Relaxed point defects in Cd8TeS15 (R3)

Each is one defect in a periodic cell, named by the atoms that it adds and removes. Nearby atoms may have rearranged, and its site needn't be the most stable one. Unless it was free, the lattice is the bulk crystal's, which may come from another functional.

S in place of one Te atom (Cd32S61Te3, charge -8), loosely relaxed in r2SCAN+rVV10:
96
Lattice="0 10.4287 7.3332 9.0315 -5.2143 7.3332 9.0315 5.2143 -7.3332" pbc="T T T"
Cd 11.173 4.069 -5.411
S 8.97 5.285 -5.294
S 9.907 2.897 -3.168
S 6.472 5.614 -3.195
S 10.62 7.147 -3.15
S 13.629 2.549 -2.57
Cd 8.936 5.25 -2.366
Cd 6.552 1.453 -2.029
Cd 7.069 9.302 -1.999
S 4.255 2.458 -1.95
Cd 4.363 5.004 -1.772
S 9.229 10.614 -1.834
S 7.57 3.458 -0.562
S 11.248 4.837 -0.563
S 8.224 7.33 -0.527
S 14.42 0.632 0.18
S 11.325 2.936 0.274
S 14.921 4.336 0.254
S 6.672 10.785 0.31
S 5.414 0.391 0.443
S 5.973 4.408 0.371
S 9.87 8.192 0.407
S 2.121 2.885 0.494
S 10.548 12.389 0.52
Te 9.143 0.011 1.152
Te 4.463 7.828 1.156
Te 13.494 7.753 1.154
Cd 9.011 10.464 1.536
Cd 4.513 2.593 1.649
Cd 8.962 2.824 1.641
Cd 6.977 6.497 1.716
Cd 13.505 2.621 1.829
Cd 17.909 2.557 1.774
Cd 11.03 6.248 1.757
Cd 6.678 -1.346 1.943
Cd 13.482 10.586 2
Cd 11.735 -1.426 2.072
Cd 1.96 6.209 2.053
S 8.946 5.139 2.508
S 6.754 2.294 3.316
S 12.637 4.703 3.341
S 7.662 8.653 3.295
S 11.217 10.061 3.286
S 8.246 12.443 3.294
S 3.184 0.906 3.354
S 12.122 0.856 3.377
S 15.629 2.327 3.402
S 3.735 4.691 3.36
S 2.369 8.211 3.932
S 9.843 -2.123 3.994
S 10.367 1.775 3.994
S 14.343 5.693 3.999
S 5.386 5.764 4.022
S 11.332 8.113 3.993
S 15.002 9.542 3.973
S 5.96 9.595 4.024
S 6.772 0.364 4.076
Cd 6.912 4.037 5.399
Cd 4.504 -0.007 5.48
Cd 11.224 3.863 5.524
Cd 9.061 7.767 5.453
Cd 13.565 7.81 5.541
Cd 4.522 7.879 5.548
Cd 11.319 11.611 5.5
Cd 9.033 -0.055 5.559
Cd 2.299 4.064 5.578
S 9.096 5.258 5.702
S 13.501 2.635 6.091
S 4.605 2.693 6.097
S 8.944 10.363 6.088
S 7.528 -1.902 6.832
S 15.88 7.451 6.779
S 8.172 2.081 6.897
S 12.756 9.98 6.93
S 12.194 6.084 6.973
S 6.715 7.536 7.031
S 11.206 -0.406 7.057
S 3.173 6.172 7.122
S 3.677 9.892 7.129
S 9.901 2.816 7.784
S 6.577 5.62 7.81
S 10.672 7.236 7.789
Cd 9.097 5.226 8.596
Cd 15.968 9.216 8.784
Cd 6.922 1.167 9.126
Cd 13.581 5.565 9.262
S 8.842 -0.244 9.729
S 13.979 8.012 9.669
S 4.422 7.913 10.04
S 7.641 3.454 10.429
S 11.266 4.916 10.48
S 8.239 7.297 10.474
Cd 9.109 2.698 12.615
Cd 7.021 6.354 12.664
Cd 11.148 6.376 12.83
S 9.074 5.101 13.432

S in place of one Te atom (Cd32S61Te3, charge -1, atomic moments summing to 0.7 μB), relaxed in r2SCAN+rVV10:
96
Lattice="0 10.4287 7.3332 9.0315 -5.2143 7.3332 9.0315 5.2143 -7.3332" pbc="T T T"
S 9.028 5.221 -6.038
Cd 6.886 3.976 -5.494
Cd 11.178 3.985 -5.499
Cd 9.022 7.698 -5.495
S 9.887 3.066 -3.271
S 6.741 5.554 -3.268
S 10.465 7.034 -3.268
S 4.479 2.593 -2.593
S 13.577 2.597 -2.593
S 9.025 10.471 -2.592
Cd 9.03 5.217 -1.889
Cd 6.754 1.32 -1.832
Cd 11.315 1.307 -1.819
Cd 4.496 5.197 -1.819
Cd 13.545 5.197 -1.834
Cd 6.79 9.139 -1.831
Cd 11.278 9.152 -1.821
S 7.621 3.432 -0.367
S 11.277 4.893 -0.366
S 8.186 7.335 -0.365
S 5.33 0.494 0.343
S 14.419 0.502 0.333
S 2.253 2.91 0.332
S 14.969 4.377 0.346
S 6.794 10.785 0.344
S 10.42 12.243 0.332
S 11.296 2.945 0.358
S 5.928 4.396 0.359
S 9.87 8.314 0.357
Te 9.035 -0.015 1.135
Te 4.49 7.834 1.139
Te 13.559 7.84 1.136
Cd 4.492 2.612 1.832
Cd 13.555 2.596 1.835
Cd 9.042 10.451 1.834
Cd 9.027 2.723 1.862
Cd 6.867 6.472 1.86
Cd 11.191 6.464 1.862
S 9.029 5.218 2.684
S 3.103 0.827 3.332
S 12.144 0.819 3.327
S 6.749 2.299 3.32
S 15.793 2.283 3.336
S 3.657 4.722 3.328
S 12.695 4.71 3.323
S 7.638 8.651 3.319
S 11.282 10.119 3.328
S 8.189 12.548 3.334
S 9.845 -2.109 3.992
S 6.763 0.348 4.029
S 10.447 1.782 4.041
S 5.342 5.706 4.039
S 14.383 5.688 4.033
S 2.279 8.177 3.989
S 11.302 8.167 4.038
S 5.946 9.62 4.032
S 14.966 9.588 3.992
S 9.027 5.222 4.757
Cd 9.01 -0.02 5.508
Cd 6.748 3.924 5.496
Cd 11.291 3.89 5.5
Cd 9.05 7.844 5.497
Cd 13.576 7.826 5.51
Cd 4.499 7.854 5.505
S 4.505 2.598 6.075
S 13.56 2.604 6.077
S 9.033 10.448 6.073
S 8.168 2.117 6.943
S 12.148 6.029 6.942
S 6.766 7.514 6.94
S 7.634 -1.82 6.987
S 11.26 -0.345 6.974
S 3.094 6.065 6.972
S 15.821 7.532 6.989
S 3.627 9.95 6.986
S 12.729 9.939 6.978
S 9.856 3.088 7.666
S 6.776 5.568 7.664
S 10.46 7.001 7.667
Cd 6.898 1.193 9.19
Cd 11.13 1.224 9.196
Cd 9.029 5.22 9.178
Cd 4.521 5.394 9.196
Cd 13.585 5.39 9.186
Cd 11.435 9.038 9.2
Cd 6.605 9.075 9.185
S 9.03 -0.109 10.002
S 4.417 7.88 10.001
S 13.644 7.881 10.002
S 7.62 3.402 10.597
S 11.306 4.909 10.595
S 8.158 7.35 10.599
Cd 9.046 2.714 12.819
Cd 6.853 6.455 12.822
Cd 11.188 6.485 12.819
S 9.03 5.217 13.344

S in place of one Te atom (Cd32S61Te3, charge -3, atomic moments summing to 0.7 μB), relaxed in r2SCAN+rVV10:
96
Lattice="0 10.4287 7.3332 9.0315 -5.2143 7.3332 9.0315 5.2143 -7.3332" pbc="T T T"
S 9.028 5.224 -6.028
Cd 6.87 3.991 -5.497
Cd 11.172 3.966 -5.499
Cd 9.043 7.708 -5.494
S 9.874 3.041 -3.276
S 6.72 5.576 -3.273
S 10.493 7.041 -3.271
S 4.492 2.596 -2.587
S 13.573 2.605 -2.589
S 9.025 10.458 -2.586
Cd 9.026 5.22 -1.92
S 7.573 3.401 -0.506
S 11.325 4.867 -0.51
S 8.179 7.391 -0.501
S 5.337 0.469 0.345
S 14.451 0.547 0.312
S 2.272 2.861 0.312
S 11.339 2.955 0.288
S 5.911 4.351 0.29
S 14.987 4.392 0.346
S 9.839 8.349 0.289
S 6.77 10.792 0.343
S 10.369 12.249 0.311
Te 9.033 0.082 1.157
Te 4.575 7.78 1.151
Te 13.453 7.801 1.15
Cd 9.024 2.887 1.739
Cd 7.008 6.386 1.744
Cd 11.039 6.375 1.737
Cd 4.529 2.578 1.816
Cd 13.563 2.645 1.819
Cd 8.994 10.434 1.817
Cd 11.485 -1.276 1.96
Cd 2.174 6.34 1.96
Cd 13.427 10.595 1.958
S 9.024 5.214 2.548
S 3.115 0.825 3.312
S 6.769 2.31 3.341
S 15.788 2.296 3.314
S 12.671 4.721 3.342
S 7.64 8.625 3.338
S 11.222 10.113 3.349
S 8.178 12.537 3.311
S 12.168 0.872 3.351
S 3.694 4.674 3.351
S 9.834 -2.106 4.008
S 6.775 0.351 4.03
S 10.425 1.787 4.01
S 5.362 5.721 4.009
S 14.371 5.694 4.036
S 11.308 8.144 4.005
S 2.286 8.187 4.006
S 5.945 9.605 4.034
S 14.972 9.579 4.01
Cd 4.568 0.019 5.48
Cd 9.036 -0.026 5.521
Cd 13.505 0.011 5.525
Cd 2.286 3.94 5.525
Cd 6.867 3.991 5.475
Cd 11.18 3.952 5.477
Cd 15.766 3.954 5.479
Cd 9.057 7.717 5.476
Cd 4.481 7.834 5.52
Cd 13.571 7.853 5.52
Cd 6.758 11.683 5.479
Cd 11.304 11.705 5.521
S 9.034 5.223 5.754
S 4.592 2.647 6.089
S 13.479 2.652 6.087
S 9.034 10.352 6.09
S 7.632 -1.835 6.984
S 11.278 -0.384 6.989
S 8.199 2.008 7.021
S 3.052 6.067 6.987
S 12.23 6.114 7.019
S 6.656 7.54 7.02
S 15.837 7.538 6.987
S 3.617 9.959 6.986
S 12.754 9.977 6.991
S 9.928 2.837 7.814
S 6.52 5.629 7.818
S 10.644 7.191 7.813
Cd 9.033 5.221 8.664
Cd 6.878 1.246 9.221
Cd 13.55 5.352 9.218
Cd 6.654 9.06 9.219
S 9.003 -0.134 10.013
S 4.405 7.918 10.01
S 13.681 7.873 10.012
S 7.633 3.468 10.535
S 11.241 4.887 10.53
S 8.211 7.303 10.533
Cd 9.015 2.717 12.747
Cd 11.201 6.458 12.746
Cd 6.875 6.479 12.751
S 9.033 5.216 13.342

S in place of one Te atom (Cd32S61Te3, charge -7, atomic moments summing to 0.7 μB), loosely relaxed in r2SCAN+rVV10:
96
Lattice="0 10.4287 7.3332 9.0315 -5.2143 7.3332 9.0315 5.2143 -7.3332" pbc="T T T"
Cd 11.194 4.064 -5.428
S 8.992 5.271 -5.296
S 9.89 2.906 -3.157
S 6.495 5.616 -3.206
S 10.64 7.197 -3.195
S 13.621 2.562 -2.574
Cd 8.987 5.296 -2.397
S 4.359 2.53 -2.293
Cd 7.039 9.294 -1.98
Cd 6.646 1.366 -1.904
S 9.15 10.667 -1.87
S 7.581 3.471 -0.576
S 11.258 4.854 -0.571
S 8.226 7.341 -0.536
S 14.445 0.568 0.244
S 2.27 2.847 0.338
S 11.341 2.955 0.27
S 14.941 4.334 0.252
S 5.95 4.38 0.336
S 5.389 0.443 0.402
S 9.865 8.221 0.394
S 6.671 10.8 0.383
S 10.531 12.382 0.536
Te 9.076 0.048 1.152
Te 13.532 7.735 1.16
Te 4.47 7.776 1.153
Cd 8.986 2.875 1.629
Cd 9.008 10.457 1.602
Cd 11.057 6.28 1.739
Cd 6.989 6.475 1.699
Cd 4.55 2.621 1.781
Cd 13.533 2.626 1.823
Cd 6.653 -1.358 1.919
Cd 11.592 -1.343 1.991
Cd 1.957 6.193 2.049
Cd 13.46 10.559 1.998
S 8.97 5.178 2.513
S 6.787 2.306 3.323
S 12.652 4.71 3.343
S 7.649 8.644 3.316
S 11.215 10.059 3.311
S 8.223 12.446 3.321
S 3.198 0.909 3.359
S 12.125 0.87 3.352
S 15.668 2.321 3.366
S 3.723 4.702 3.391
S 2.335 8.187 3.948
S 9.826 -2.119 3.976
S 6.77 0.361 4.046
S 10.371 1.784 3.977
S 14.363 5.691 4.002
S 5.393 5.766 4.016
S 11.33 8.107 4.008
S 14.996 9.523 3.98
S 5.956 9.597 4.048
Cd 6.869 4.021 5.442
Cd 9.06 7.726 5.45
Cd 9.029 -0.052 5.536
Cd 4.525 0.017 5.492
Cd 11.211 3.877 5.505
Cd 13.587 7.795 5.542
Cd 4.498 7.873 5.537
Cd 11.334 11.629 5.512
Cd 13.417 -0.072 5.577
Cd 2.234 4.105 5.592
S 9.064 5.225 5.712
S 4.584 2.703 6.103
S 13.525 2.682 6.089
S 8.981 10.337 6.088
S 7.526 -1.907 6.788
S 8.181 2.051 6.914
S 12.764 9.964 6.943
S 11.246 -0.41 6.997
S 12.193 6.078 6.978
S 6.694 7.539 7.029
S 15.831 7.517 6.963
S 3.153 6.172 7.123
S 3.648 9.959 7.065
S 9.918 2.792 7.78
S 6.559 5.628 7.824
S 10.643 7.198 7.784
Cd 9.071 5.191 8.611
Cd 8.969 -2.71 8.956
Cd 15.905 9.199 9.058
Cd 6.984 1.121 9.154
Cd 13.553 5.434 9.247
S 8.898 -0.346 9.693
S 13.783 7.934 9.777
S 4.415 7.906 10.034
S 7.645 3.429 10.462
S 11.251 4.883 10.475
S 8.225 7.289 10.467
Cd 9.066 2.744 12.71
Cd 7 6.328 12.676
Cd 11.169 6.403 12.735
S 9.093 5.149 13.437

Te in place of one Cd atom (Cd63S120Te9, charge +2), loosely relaxed in r2SCAN+rVV10:
192
Lattice="-9.0315 5.2143 14.6664 -9.0315 -5.2143 -14.6664 0 -10.4287 14.6664" pbc="T T T"
Te -9.028 -5.215 -13.516
Te -9.031 -5.213 -9.17
S -10.452 -6.995 -7.675
S -6.777 -5.553 -7.675
S -9.866 -3.094 -7.675
Te -9.038 -10.41 -6.197
Te -13.517 -2.612 -6.196
Te -4.525 -2.628 -6.196
Cd -8.99 -7.723 -5.348
Cd -11.226 -3.997 -5.348
Cd -6.879 -3.924 -5.347
S -9.033 -5.213 -4.643
S -11.312 -8.129 -4.011
S -5.365 -5.733 -4.011
S -10.416 -1.782 -4.011
S -7.576 -8.651 -3.263
S -12.735 -4.756 -3.263
S -6.785 -2.235 -3.261
S -9.032 -5.215 -2.569
Cd -9.032 -10.428 -1.84
Cd -11.294 -6.528 -1.808
Cd -6.764 -6.515 -1.808
Cd -13.546 -2.607 -1.839
Cd -9.039 -2.598 -1.807
Cd -4.516 -2.609 -1.839
S -10.468 -12.215 -0.413
S -6.773 -10.749 -0.372
S -9.874 -8.322 -0.371
S -14.954 -4.4 -0.372
S -5.922 -4.388 -0.369
S -2.249 -2.958 -0.413
S -11.3 -2.934 -0.369
S -14.378 -0.472 -0.413
S -5.368 -0.495 -0.373
S -8.196 -7.331 0.352
S -11.286 -4.882 0.353
S -7.618 -3.43 0.352
Te -13.547 -7.828 1.139
Te -4.503 -7.827 1.14
Te -9.028 0.003 1.139
Cd -9.063 -12.877 1.749
Cd -15.651 -1.357 1.75
Cd -2.378 -1.411 1.748
Cd -11.168 -9.181 1.849
Cd -9.032 -5.215 1.843
Cd -6.885 -9.178 1.856
Cd -13.539 -5.091 1.856
Cd -4.528 -5.083 1.851
Cd -11.396 -1.38 1.851
Cd -6.67 -1.375 1.856
S -9.025 -10.441 2.689
S -13.562 -2.606 2.689
S -4.508 -2.594 2.689
S -11.275 -13.322 3.327
S -5.362 -10.944 3.312
S -10.426 -7.006 3.325
S -15.827 -5.526 3.314
S -6.782 -5.526 3.326
S -9.884 -3.112 3.325
S -0.887 -3.107 3.326
S -14.93 0.785 3.326
S -5.902 0.826 3.313
S -7.567 -13.871 4.014
S -12.732 -9.925 4.005
S -6.774 -7.48 4.033
S -3.1 -6.064 4.005
S -12.124 -6.038 4.031
S -17.261 -2.153 4.014
S -8.198 -2.124 4.031
S -11.263 0.347 4.007
S -2.266 0.383 4.017
S -9.025 -10.454 4.761
S -13.571 -2.6 4.762
S -4.497 -2.59 4.761
Cd -6.735 -11.661 5.515
Cd -11.349 -11.646 5.484
Cd -13.547 -7.821 5.496
Cd -9.02 -7.813 5.498
Cd -4.515 -7.823 5.496
Cd -15.765 -3.98 5.516
Cd -2.305 -4.003 5.485
Cd -11.289 -3.924 5.497
Cd -6.787 -3.904 5.497
Cd -13.444 0.008 5.483
Cd -9.03 0 5.496
Cd -4.596 0 5.518
S -9.033 -5.213 6.074
S -14.946 -9.614 6.962
S -5.909 -9.595 6.988
S -11.285 -8.145 6.957
S -2.261 -8.136 6.962
S -14.388 -5.73 6.986
S -5.367 -5.703 6.955
S -10.442 -1.795 6.956
S -6.797 -0.32 6.988
S -9.887 2.106 6.961
S -8.174 -12.573 7.68
S -11.273 -10.092 7.683
S -7.621 -8.645 7.679
S -12.711 -4.721 7.678
S -3.689 -4.717 7.683
S -15.837 -2.278 7.679
S -6.766 -2.277 7.679
S -12.136 -0.835 7.682
S -3.088 -0.79 7.68
Te -9.026 -5.218 8.466
Cd -9.03 -10.397 9.192
Cd -13.539 -10.294 9.201
Cd -4.489 -10.307 9.208
Cd -15.712 -6.604 9.208
Cd -11.398 -6.572 9.196
Cd -6.671 -6.587 9.194
Cd -2.377 -6.579 9.203
Cd -13.52 -2.625 9.191
Cd -4.545 -2.623 9.193
Cd -9.024 -2.486 9.194
Cd -11.175 1.228 9.201
Cd -6.892 1.266 9.209
S -13.544 -7.815 10.027
S -4.523 -7.821 10.027
S -9.028 -0.006 10.027
S -6.783 -10.732 10.649
S -0.858 -8.334 10.65
S -14.933 -4.402 10.649
S -5.376 -0.51 10.649
S -15.817 -10.732 10.651
S -9.888 -8.317 10.66
S -5.917 -4.407 10.66
S -11.288 -2.921 10.661
S -10.416 3.421 10.65
S -12.117 -11.251 11.363
S -3.085 -11.267 11.363
S -17.245 -7.337 11.364
S -8.198 -7.335 11.361
S -11.287 -4.875 11.363
S -2.263 -4.867 11.366
S -7.611 -3.433 11.361
S -12.716 0.476 11.364
S -6.765 2.961 11.366
S -13.546 -7.822 12.099
S -4.517 -7.821 12.099
S -9.031 -0.002 12.099
Cd -2.267 -9.155 12.816
Cd -15.828 -9.104 12.817
Cd -11.281 -9.127 12.835
Cd -6.79 -9.111 12.833
Cd -13.528 -5.208 12.834
Cd -9.031 -5.215 12.828
Cd -4.519 -5.204 12.835
Cd -11.297 -1.311 12.835
Cd -6.779 -1.323 12.834
Cd -9.002 2.616 12.818
S -9.031 -10.426 13.416
S -13.549 -2.609 13.416
S -4.52 -2.604 13.416
S -10.429 -7.006 14.297
S -6.779 -5.528 14.298
S -9.887 -3.11 14.296
S -12.704 -9.936 15.014
S -3.687 -9.935 15.013
S -15.793 -7.485 15.013
S -6.783 -7.481 15.003
S -12.119 -6.028 15.003
S -3.108 -6.032 15.013
S -8.196 -2.133 15.003
S -11.287 0.324 15.014
S -7.617 1.776 15.013
Cd -13.516 -7.804 16.468
Cd -4.546 -7.804 16.469
Cd -9.024 -7.686 16.53
Cd -11.175 -3.986 16.53
Cd -6.894 -3.971 16.531
Cd -9.032 -0.035 16.468
S -9.032 -5.214 17.365
S -11.302 -8.123 17.987
S -5.375 -5.728 17.986
S -10.415 -1.793 17.987
S -7.597 -8.643 18.703
S -12.717 -4.741 18.704
S -6.781 -2.258 18.705
S -9.031 -5.215 19.437
Cd -11.301 -6.516 20.172
Cd -6.771 -6.528 20.172
Cd -9.024 -2.599 20.173
S -13.571 -7.839 20.743
S -4.491 -7.829 20.743
S -9.039 0.029 20.743
S -8.201 -7.337 22.338
S -11.288 -4.875 22.339
S -7.61 -3.432 22.339
Cd -9.031 -5.215 23.82
S -9.033 -5.213 28.094
